Relaxed surfaces of Zn2Ge5N8 (P-42m)

Miller indices refer to the conventional cell with roughly a = 4.4 Å, c = 8.8 Å. A slab's termination, or an adsorbate's site, needn't be the most stable one. Unless it was free, the lattice is the bulk crystal's, which may come from another functional.

A (112) slab (20 Ge, 32 N and 8 Zn atoms), relaxed in r2SCAN with the first 20 atoms held:
60
Lattice="6.1942 0 0 0 10.9373 0 0 0 24.1502" pbc="T T F"
N 0 5.767 11.324
N 1.575 8.331 11.297
N 4.62 8.331 11.297
N 1.623 2.994 11.388
N 4.571 2.994 11.388
N 3.097 5.683 11.447
N 0 0.403 11.454
N 3.097 0.373 11.497
Ge 3.097 3.921 12.025
Ge 1.549 6.582 11.974
Ge 4.646 6.582 11.974
Zn 0 9.39 12.025
Zn 3.097 9.39 12.025
Ge 1.549 1.26 12.075
Ge 4.646 1.26 12.075
N 1.522 6.577 13.85
N 4.672 6.577 13.85
N 1.474 1.24 13.94
N 4.72 1.24 13.94
N 3.097 4.013 13.877
N 0 7.46 8.846
N 0.001 2.206 8.941
N 3.097 2.211 8.856
N 3.097 7.46 8.878
N 1.552 10.114 8.888
N 4.642 10.113 8.885
N 1.543 4.811 8.989
N 4.651 4.811 8.992
Zn 3.097 0.283 9.246
Ge 3.097 5.698 9.233
Zn 6.193 0.265 9.28
Ge 0 5.718 9.445
Ge 1.536 8.401 9.388
Ge 4.658 8.4 9.387
Ge 1.552 2.977 9.471
Ge 4.643 2.976 9.469
N 6.191 3.912 14.028
N 3.087 9.568 14.03
N 6.187 9.523 14.069
Ge 1.54 4.815 14.529
Ge 4.653 4.84 14.461
Ge 0.031 2.136 14.592
Zn 3.052 7.655 14.647
Ge 4.649 10.437 14.57
Zn 0.034 7.643 14.683
Ge 1.527 10.428 14.667
N 1.525 4.795 16.408
N 4.517 4.797 16.398
N 6.116 2.249 16.458
N 4.556 10.433 16.487
N 1.443 10.691 16.454
N 6.132 7.746 16.725
N 3.033 7.795 16.714
Ge 2.986 0.397 16.836
Ge 4.533 3.02 16.773
Zn 6.151 5.887 16.885
Zn 2.982 5.958 16.906
Ge 4.596 8.6 16.874
N 3.052 2.177 17.255
Ge 1.259 3.223 17.562

A (100) slab (30 Ge, 48 N and 12 Zn atoms), relaxed in r2SCAN:
90
Lattice="8.76 0 0 4.38 9.0142 0 0 0 27.0799" pbc="T T F"
Ge 9.148 2.408 6.683
Ge 11.155 6.529 6.932
Zn 4.373 4.554 7.259
N 3.315 3.186 7.888
N 7.989 3.173 7.937
N 5.529 5.837 7.874
N 9.786 5.835 7.94
N 0.934 1.137 8.103
N 12.04 7.843 8.07
N 4.881 0.435 8.443
N 8.363 8.609 8.431
Zn 6.816 4.571 8.666
Zn 10.896 4.435 8.99
Ge 4.515 6.795 9.031
Ge 2.115 0.235 9.097
Ge 4.239 2.328 9.157
Ge 8.961 6.764 9.227
Ge 11.071 8.814 9.247
Ge 8.725 2.19 9.274
N 5.697 7.888 10.02
N 5.546 3.194 10.147
N 7.51 1.111 10.188
N 3.146 1.266 10.233
N 3.371 5.762 10.21
N 7.697 5.821 10.17
N 9.852 3.268 10.316
N 10.025 7.791 10.349
Zn 4.473 4.497 11.248
Ge 6.516 2.158 11.346
Zn 8.732 4.537 11.324
Ge 6.626 6.883 11.284
Ge 2.193 2.262 11.423
Ge 11.078 6.732 11.398
N 7.693 3.206 12.393
N 9.874 5.734 12.442
N 5.499 5.817 12.366
N 1.181 1.143 12.51
N 5.524 1.122 12.524
N 3.378 3.274 12.451
N 7.645 7.89 12.479
N 12.045 7.874 12.516
Ge 2.231 0 13.54
Ge 6.599 0 13.54
Ge 8.796 2.18 13.539
Zn 6.603 4.522 13.485
Ge 4.416 6.834 13.541
Ge 8.794 6.831 13.507
Ge 4.414 2.184 13.573
Zn 2.223 4.492 13.595
N 3.265 1.124 14.601
N 7.665 1.14 14.564
N 5.494 3.28 14.637
N 7.758 5.74 14.629
N 5.561 7.871 14.57
N 9.904 7.892 14.556
N 9.879 3.197 14.714
N 3.313 5.808 14.687
Ge 6.698 2.283 15.682
Ge 6.573 6.752 15.657
Ge 10.896 6.857 15.734
Ge 2.246 2.131 15.796
Zn 4.352 4.478 15.756
Zn 8.853 4.517 15.832
N 5.645 1.224 16.731
N 5.472 5.746 16.763
N 7.526 7.749 16.847
N 3.317 3.193 16.91
N 7.751 3.253 16.87
N 9.926 5.82 16.933
N 11.89 7.903 16.892
N 1.317 1.126 17.06
Ge 6.691 0.2 17.833
Ge 4.345 6.824 17.806
Ge 4.581 2.25 17.853
Ge 8.619 6.686 17.923
Ge 8.895 2.22 18.049
Ge 6.495 8.779 17.983
Zn 6.516 4.579 18.089
Zn 2.436 4.443 18.414
N 3.983 0.405 18.649
N 9.261 8.579 18.637
N 7.66 1.171 19.01
N 5.314 7.877 18.977
N 5.406 3.179 19.14
N 3.609 5.841 19.143
N 9.909 3.177 19.206
N 7.695 5.828 19.192
Zn 8.753 4.461 19.821
Ge 6.775 2.485 20.148
Ge 4.768 6.606 20.397

A (112) slab (20 Ge, 32 N and 8 Zn atoms), relaxed in r2SCAN with the first 30 atoms held:
60
Lattice="6.1942 0 0 0 10.9373 0 0 0 22.3754" pbc="T T F"
N 3.097 7.521 9.55
N 1.522 10.085 9.523
N 4.672 10.085 9.523
N 1.474 4.748 9.613
N 4.72 4.748 9.613
N 0 2.127 9.722
N 3.097 2.157 9.679
N 0 7.437 9.672
Zn 0 0.207 10.25
Zn 3.097 0.207 10.25
Ge 0 5.675 10.25
Ge 1.549 8.336 10.199
Ge 4.646 8.336 10.199
Ge 1.549 3.014 10.3
Ge 4.646 3.014 10.3
N 0 5.767 12.102
N 1.575 8.331 12.075
N 4.62 8.331 12.075
N 0 0.403 12.232
N 1.623 2.994 12.165
N 4.571 2.994 12.165
N 3.097 5.683 12.224
N 3.097 0.373 12.275
Ge 3.097 3.921 12.802
Ge 1.549 6.582 12.752
Ge 4.646 6.582 12.752
Zn 0 9.39 12.802
Zn 3.097 9.39 12.802
Ge 1.549 1.26 12.853
Ge 4.646 1.26 12.853
Zn 3.097 1.842 6.948
N 0 4.004 7.002
N 0 9.247 7.044
N 3.097 9.397 6.988
N 1.488 0.943 7.071
N 4.706 0.943 7.071
N 2.44 6.204 7.091
N 3.754 6.204 7.091
N 3.097 3.692 7.194
Zn 0 2.017 7.588
Ge 1.456 10.181 7.6
Ge 4.739 10.181 7.6
Ge 1.582 4.522 7.721
Ge 4.613 4.522 7.721
Ge 3.097 7.817 7.754
N 3.097 4.04 14.639
N 1.532 6.652 14.636
N 4.662 6.652 14.636
N 1.486 1.353 14.718
N 4.708 1.353 14.718
N 0 9.609 14.843
N 3.097 9.712 14.935
Ge 0 2.336 15.003
Zn 0 7.74 15.097
Zn 3.097 7.787 15.064
N 0 4.082 15.335
Ge 1.742 4.975 15.574
Ge 4.452 4.975 15.574
Ge 1.499 10.553 15.661
Ge 4.695 10.553 15.661

A (113) slab (25 Ge, 40 N and 10 Zn atoms), relaxed in r2SCAN with the first 30 atoms held:
75
Lattice="6.1942 0 0 3.0971 12.9455 0 0 0 24.723" pbc="T T F"
N 3.097 11.44 10.505
N 6.194 11.402 10.542
Zn 3.097 9.415 10.68
Zn 6.194 9.415 10.68
N 1.623 1.048 10.951
N 4.571 1.048 10.951
Ge 4.646 12.158 11.283
Ge 7.743 12.158 11.283
N 6.194 3.779 11.436
N 3.097 3.673 11.539
Ge 3.097 1.831 11.758
N 1.575 6.298 11.915
N 4.62 6.298 11.915
Ge 1.549 4.45 12.234
Ge 4.646 4.45 12.234
N 3.097 9.179 12.698
N 6.194 9.217 12.662
Zn 3.097 7.192 12.837
Zn 6.194 7.192 12.837
N 4.571 11.77 13.108
N 7.817 11.77 13.108
Ge 4.646 9.935 13.44
Ge 7.743 9.935 13.44
N 3.097 1.556 13.592
N 6.194 1.45 13.696
Ge 3.097 12.554 13.915
N 1.522 4.075 14.072
N 4.672 4.075 14.072
Ge 1.549 2.227 14.39
Ge 4.646 2.227 14.39
Ge 7.735 7.382 6.089
N 2.92 8.271 7.129
N 6.362 8.274 7.126
Ge 4.642 8.837 7.755
N 4.646 10.659 7.761
N 7.739 10.888 7.911
Ge 7.737 9.114 8.076
N 3.084 0.795 8.285
Zn 6.104 11.781 8.326
N 6.201 0.768 8.379
Zn 3.183 11.751 8.37
N 1.54 3.288 8.954
N 4.649 3.275 8.955
Ge 1.552 1.398 9.068
Ge 4.636 1.372 9.055
N 6.193 5.88 9.346
Ge 3.097 4.074 9.396
N 3.09 5.872 9.377
Ge 6.19 4.053 9.586
N 4.639 8.464 9.685
N 7.744 8.484 9.854
Ge 4.652 6.687 10.05
Ge 7.727 6.678 10.065
N 6.03 6.895 14.747
N 2.886 6.979 14.945
Zn 6.225 4.942 15.055
Zn 3.06 4.985 15.11
N 7.631 9.545 15.232
N 4.626 9.545 15.254
Ge 4.482 7.717 15.524
Ge 7.47 7.727 15.614
N 3.019 12.26 15.763
N 1.602 1.862 16.234
Ge 6.141 10.017 16.208
Ge 7.57 12.854 16.22
N 4.511 1.769 16.254
N 6.101 11.894 16.533
Zn 6.158 2.758 16.915
Ge 1.276 0.054 17.042
Zn 3.023 3.021 16.966
N 6.435 4.618 17.074
N 3.378 4.872 17.124
N 6.375 8.238 17.223
N 5.111 7.512 17.294
Ge 4.99 5.589 17.428

A (211) slab (30 Ge, 48 N and 12 Zn atoms), relaxed in r2SCAN with the first 32 atoms held:
90
Lattice="9.7939 0 0 -3.9176 9.2246 0 0 0 25.3869" pbc="T T F"
Ge -0.979 3.779 10.798
Ge 1.959 8.565 10.76
N 7.322 0.475 11.087
N 0.481 4.922 11.076
Zn 6.856 6.276 11.258
N 5.457 2.872 11.52
N -1.444 7.637 11.472
Ge 4.897 8.773 11.717
Ge 1.959 3.987 11.755
N 0.513 0.654 11.906
N 3.436 5.12 11.985
Ge 6.856 1.872 12.215
Zn 0 6.484 12.215
N 8.254 3.07 12.432
N 1.444 7.841 12.413
Ge 4.897 4.195 12.712
Ge -1.959 8.981 12.675
N 3.404 0.891 13.001
N 6.358 5.338 12.99
Zn 2.938 6.692 13.172
N 1.539 3.288 13.435
N 4.432 8.053 13.386
Ge 0.979 9.189 13.632
Ge 7.835 4.403 13.669
N 6.39 1.069 13.821
N -0.481 5.536 13.899
Ge 2.938 2.288 14.129
Zn 5.876 6.9 14.129
N 4.337 3.486 14.346
N -2.473 8.257 14.327
Ge 7.835 0.173 14.589
Ge 0.979 4.611 14.626
N -1.08 2.82 6.9
N 1.621 9.001 7.08
N 6.194 6.852 7.561
N 3.435 1.957 7.688
Ge 0.297 3.365 7.782
Zn 5.02 5.496 7.788
N 1.7 4.368 8.067
Ge 2.85 8.261 8.058
Ge 4.834 1.003 8.24
N 4.431 9.149 8.156
Ge 8.037 1.752 8.251
Zn -2.104 5.906 8.361
N 6.315 2.138 8.695
N -0.55 6.867 8.723
Ge 2.999 3.245 8.826
Ge 5.882 8.16 8.784
N 1.466 0.04 9.141
N 4.426 4.412 9.183
Zn 1 5.875 9.235
N 2.516 7.204 9.539
N -0.416 2.426 9.559
Ge 5.923 3.501 9.83
Ge -0.938 8.289 9.755
N 4.461 0.173 9.931
N 7.381 4.668 9.974
Ge 1.029 1.408 10.297
Zn 3.951 6.058 10.31
N 2.334 2.669 10.514
N 5.367 7.439 10.512
N -0.541 1.311 14.952
N 2.434 5.748 14.966
Zn -0.982 7.111 15.044
N 7.418 3.756 15.35
N 0.527 8.464 15.284
Ge 0.982 0.415 15.529
N 2.477 1.475 15.744
Ge 3.909 4.772 15.661
N 5.388 5.962 15.866
Zn 1.948 7.324 15.972
Ge -1.009 2.741 16.067
N 3.402 8.619 16.249
N 0.395 3.941 16.27
Ge 6.878 5.047 16.642
Ge 3.764 0.395 16.669
Zn 5.022 7.606 16.774
N -1.475 6.22 16.933
N 3.512 3.917 17.19
N -3.34 8.895 17.233
N 5.246 1.435 17.342
Ge 0.239 5.524 17.286
Ge 6.923 0.695 17.571
N 8.353 1.874 17.644
Ge 5.065 3.25 17.668
Zn -1.639 8.02 17.732
N 6.479 4.174 18.159
Ge -0.257 0.738 18.601
N -1.712 7.619 19.938
N -1.57 7.289 20.972

A (211) slab (30 Ge, 48 N and 12 Zn atoms), relaxed in r2SCAN with the first 32 atoms held:
90
Lattice="9.7939 0 0 -3.9176 9.2246 0 0 0 25.3869" pbc="T T F"
Ge -0.979 3.779 10.798
Ge 1.959 8.565 10.76
N 7.322 0.475 11.087
N 0.481 4.922 11.076
Zn 6.856 6.276 11.258
N 5.457 2.872 11.52
N -1.444 7.637 11.472
Ge 4.897 8.773 11.717
Ge 1.959 3.987 11.755
N 0.513 0.654 11.906
N 3.436 5.12 11.985
Ge 6.856 1.872 12.215
Zn 0 6.484 12.215
N 8.254 3.07 12.432
N 1.444 7.841 12.413
Ge 4.897 4.195 12.712
Ge -1.959 8.981 12.675
N 3.404 0.891 13.001
N 6.358 5.338 12.99
Zn 2.938 6.692 13.172
N 1.539 3.288 13.435
N 4.432 8.053 13.386
Ge 0.979 9.189 13.632
Ge 7.835 4.403 13.669
N 6.39 1.069 13.821
N -0.481 5.536 13.899
Ge 2.938 2.288 14.129
Zn 5.876 6.9 14.129
N 4.337 3.486 14.346
N -2.473 8.257 14.327
Ge 7.835 0.173 14.589
Ge 0.979 4.611 14.626
N -1.082 2.822 6.9
N 1.626 9.003 7.08
N 6.197 6.853 7.558
N 3.436 1.957 7.69
Ge 0.293 3.365 7.785
Zn 5.021 5.498 7.787
N 1.699 4.367 8.066
Ge 2.853 8.259 8.057
Ge 4.837 1.001 8.243
N 4.432 9.149 8.154
Ge 8.035 1.752 8.25
Zn -2.105 5.903 8.361
N 6.312 2.138 8.694
N -0.551 6.864 8.727
Ge 2.996 3.248 8.828
Ge 5.883 8.16 8.783
N 1.468 0.043 9.139
N 4.425 4.411 9.179
Zn 1.001 5.874 9.238
N 2.516 7.203 9.538
N -0.416 2.426 9.557
Ge 5.921 3.501 9.832
Ge -0.94 8.29 9.758
N 4.46 0.172 9.929
N 7.381 4.667 9.971
Ge 1.028 1.408 10.299
Zn 3.952 6.059 10.312
N 2.333 2.669 10.513
N 5.368 7.44 10.507
N -0.537 1.313 14.943
N 2.436 5.744 14.964
Zn -0.985 7.109 15.047
N 7.417 3.754 15.345
N 0.526 8.451 15.275
Ge 0.98 0.418 15.539
N 2.488 1.473 15.744
Ge 3.914 4.776 15.655
N 5.39 5.959 15.867
Zn 1.964 7.331 15.965
Ge -1.013 2.732 16.07
N 3.414 8.616 16.229
N 0.391 3.943 16.264
Ge 6.879 5.046 16.626
Ge 3.777 0.379 16.667
Zn 5.024 7.614 16.769
N -1.482 6.217 16.938
N 3.539 3.918 17.194
N -3.346 8.902 17.239
N 5.269 1.391 17.321
Ge 0.237 5.524 17.284
N 8.335 1.892 17.636
Ge 5.081 3.175 17.625
Ge 6.951 0.606 17.672
Zn -1.65 8.024 17.735
N 6.448 4.167 18.142
Ge -0.284 0.763 18.614
N -1.699 7.644 19.94
N -1.556 7.351 20.984

A (102) slab (40 Ge, 64 N and 16 Zn atoms), relaxed in r2SCAN:
120
Lattice="4.38 0 0 0 25.1391 0 0 0 26.7504" pbc="T T F"
N 3.411 1.531 6.919
N 3.262 23.566 7.11
Zn 4.185 3.205 7.16
N 3.29 4.917 7.215
N 3.395 8.053 7.173
Ge 4.125 25.106 7.288
Ge 4.138 6.489 7.458
N 1.67 19.032 8.043
N 1.258 12.689 8.434
Zn 2.178 1.678 8.518
N 1.211 6.482 8.536
Ge 2.214 8.068 8.507
Ge 2.209 23.586 8.543
N 1.116 25.1 8.582
N 1.069 3.384 8.725
Ge 2.169 4.877 8.685
N 1.135 9.602 8.652
Zn 1.988 14.397 8.736
N 0.991 16.109 8.717
N 1.129 22.011 8.733
Ge 2.043 11.177 8.813
Ge 2.132 20.514 8.849
Ge 2.045 17.564 8.911
Ge 4.37 9.493 10.14
N 3.388 11.101 10.072
Zn 0.039 12.792 10.052
Zn 4.375 0.169 10.234
N 3.179 8.099 10.152
Ge 0.003 22.146 10.238
N 3.283 23.614 10.176
N 3.287 1.832 10.341
Ge 4.369 3.359 10.272
N 3.223 4.844 10.255
N 3.321 14.456 10.288
Ge 4.378 15.985 10.295
N 3.252 17.473 10.327
N 3.286 20.605 10.276
Ge 2.188 7.992 11.707
N 1.086 9.528 11.663
N 1.134 3.394 11.755
Ge 2.187 4.919 11.786
N 1.136 6.461 11.813
Zn 2.193 11.208 11.766
N 1.084 12.925 11.825
Ge 2.208 14.416 11.814
N 1.169 15.97 11.769
Ge 2.21 20.601 11.824
N 1.091 22.08 11.767
Zn 2.197 23.82 11.84
N 1.065 0.344 11.916
Ge 2.188 1.855 11.85
Ge 2.208 17.5 11.885
N 1.168 19.034 11.889
N 3.304 8.02 13.214
N 3.213 5.02 13.331
Ge 4.375 6.471 13.297
Zn 0.006 9.664 13.326
N 3.325 20.591 13.321
N 3.213 1.804 13.419
N 3.325 11.372 13.429
Ge 0.022 12.896 13.37
N 3.262 14.38 13.352
N 3.262 17.583 13.398
Ge 0.022 19.067 13.381
Zn 0.006 22.299 13.425
Ge 4.375 0.353 13.454
N 3.304 23.943 13.537
N 1.065 6.48 14.834
N 1.136 0.363 14.937
Ge 2.188 4.969 14.9
Zn 2.197 8.144 14.91
Ge 2.21 11.362 14.926
N 1.168 12.929 14.861
Ge 2.208 14.464 14.865
Ge 2.208 17.547 14.936
N 1.084 19.038 14.925
Ge 2.187 1.906 14.964
N 1.134 3.43 14.995
N 1.091 9.883 14.983
N 1.169 15.993 14.982
Zn 2.193 20.756 14.985
Ge 2.188 23.972 15.043
N 1.086 22.435 15.087
N 3.287 4.993 16.41
N 3.252 14.49 16.423
N 3.223 1.98 16.495
Ge 4.369 3.465 16.479
Zn 4.375 6.655 16.516
Ge 0.003 9.817 16.513
N 3.286 11.358 16.474
Ge 4.378 15.978 16.455
N 3.321 17.507 16.463
N 3.283 8.349 16.575
Ge 4.37 22.47 16.61
N 3.179 23.864 16.599
Zn 0.039 19.171 16.698
N 3.388 20.862 16.678
Ge 2.045 14.399 17.84
Ge 2.132 11.449 17.901
Ge 2.043 20.786 17.938
N 1.069 3.44 18.025
N 1.129 9.952 18.017
N 0.991 15.854 18.033
Zn 1.988 17.566 18.014
Ge 2.169 1.947 18.065
N 1.135 22.362 18.098
N 1.211 0.342 18.214
Zn 2.178 5.146 18.232
N 1.116 6.863 18.168
Ge 2.209 8.377 18.208
Ge 2.214 23.895 18.243
N 1.258 19.274 18.317
N 1.67 12.931 18.708
Ge 4.138 0.335 19.292
N 3.29 1.907 19.536
Ge 4.125 6.857 19.463
Zn 4.185 3.619 19.591
N 3.262 8.397 19.64
N 3.395 23.911 19.578
N 3.411 5.293 19.832

A (103) slab (50 Ge, 80 N and 20 Zn atoms), relaxed in r2SCAN:
150
Lattice="8.76 0 0 0 15.9347 0 0 0 26.3287" pbc="T T F"
N 6.112 5.578 7.194
N 3.249 10.192 7.223
N 7.642 10.184 7.232
Zn 2.183 1.207 7.332
N 0.943 2.601 7.339
N 1.68 5.546 7.27
N 5.089 2.729 7.36
Ge 4.126 11.647 7.709
Ge 8.514 11.64 7.722
N 7.795 13.25 7.666
N 3.414 13.269 7.651
Ge 6.306 3.925 7.788
Ge 2.077 3.956 7.879
Ge 2.131 6.842 8.344
Ge 6.534 6.825 8.313
Zn 4.308 14.758 8.292
Zn 8.531 14.832 8.269
N 1.131 8.339 8.521
N 5.524 8.329 8.523
N 3.344 0.537 8.64
N 7.67 0.578 8.639
Ge 2.215 9.904 8.643
Ge 6.59 9.9 8.639
Ge 4.416 2.11 8.914
Ge 8.664 2.077 8.865
N 1.13 11.395 8.984
N 5.5 11.397 8.973
N 7.566 3.555 9.157
N 3.196 3.518 9.279
Zn 2.187 13.082 9.263
Zn 6.58 13.066 9.28
N 3.278 6.652 9.76
N 7.661 6.654 9.763
N 1.084 14.711 9.823
N 5.494 14.729 9.852
Ge -0.001 8.152 10.022
Ge 4.391 8.15 10.015
Ge 6.602 0.275 10.114
Ge 2.156 0.249 10.155
N 3.295 9.619 10.239
N 7.675 9.626 10.244
N 1.119 1.789 10.317
N 5.535 1.796 10.371
Zn 0.012 11.253 10.645
Zn 4.379 11.257 10.634
Ge 6.58 3.284 10.724
Ge 2.151 3.251 10.777
N 1.137 4.784 11.044
N 5.532 4.788 11.027
N 3.31 12.884 11.087
N 7.689 12.873 11.08
Ge 2.201 6.311 11.279
Ge 6.583 6.32 11.274
Ge 0.005 14.38 11.348
Ge 4.392 14.389 11.348
N 1.095 7.798 11.504
N 5.474 7.801 11.505
N 3.24 15.85 11.628
N 7.626 15.833 11.648
Zn 2.196 9.466 11.897
Zn 6.579 9.467 11.899
N 7.62 3.07 12.236
N 3.224 3.055 12.261
N 1.085 11.107 12.336
N 5.455 11.098 12.32
Ge 4.387 4.497 12.496
Ge 8.758 4.517 12.514
Ge 6.575 12.591 12.544
Ge 2.207 12.598 12.565
N 3.319 6.021 12.735
N 7.691 6.037 12.743
N 1.163 14.126 12.798
N 5.533 14.119 12.804
Zn 4.389 7.643 13.163
Zn 0.009 7.655 13.166
Ge 2.204 15.622 13.167
Ge 6.584 15.611 13.162
N 1.153 1.179 13.524
N 5.543 1.172 13.531
N 3.311 9.261 13.586
N 7.699 9.277 13.594
Ge 2.195 2.707 13.785
Ge 6.587 2.7 13.764
Ge 0.007 10.801 13.833
Ge 4.378 10.781 13.814
N 1.075 4.2 14.009
N 5.465 4.191 13.993
N 3.24 12.228 14.093
N 7.604 12.243 14.068
Zn 2.199 5.831 14.43
Zn 6.576 5.832 14.432
N 3.246 15.4 14.681
N 7.62 15.383 14.701
N 1.094 7.497 14.824
N 5.475 7.5 14.825
Ge 0.012 0.909 14.981
Ge 4.385 0.918 14.981
Ge 6.581 8.987 15.05
Ge 2.203 8.978 15.054
N 3.309 2.425 15.248
N 7.69 2.414 15.242
N 1.152 10.51 15.302
N 5.517 10.514 15.284
Ge 2.2 12.014 15.605
Ge 6.531 12.047 15.552
Zn 4.392 4.045 15.684
Zn 8.759 4.041 15.695
N 1.155 13.502 15.958
N 5.499 13.509 16.012
N 3.295 5.672 16.085
N 7.675 5.679 16.089
Ge 2.222 15.023 16.215
Ge 6.536 15.049 16.173
Ge 0.011 7.148 16.314
Ge 4.379 7.146 16.307
N 1.114 0.569 16.477
N 5.464 0.587 16.506
N 3.281 8.644 16.566
N 7.658 8.646 16.568
Zn 2.2 2.232 17.049
N 7.576 11.78 17.05
Zn 6.567 2.216 17.066
N 3.186 11.743 17.172
N 5.51 3.903 17.345
N 1.12 3.901 17.355
Ge 0.036 13.188 17.415
Ge 4.284 13.221 17.464
Ge 2.21 5.398 17.69
Ge 6.595 5.394 17.685
N 3.29 14.72 17.69
N 7.724 14.761 17.689
N 1.144 6.969 17.806
N 5.511 6.959 17.808
Zn 8.688 0.54 18.036
Ge 2.154 8.473 18.015
Ge 6.511 8.456 17.985
Zn 4.151 0.466 18.059
Ge 6.457 11.342 18.45
Ge 1.926 11.373 18.541
Ge 4.134 3.658 18.607
Ge 8.506 3.651 18.62
N 3.415 2.048 18.663
N 7.794 2.029 18.677
N 0.709 12.569 18.969
N 5.323 12.697 18.989
Zn 6.563 14.091 18.997
N 3.262 5.114 19.097
N 7.629 5.106 19.105
N 1.732 9.72 19.135
N 6.06 9.752 19.059
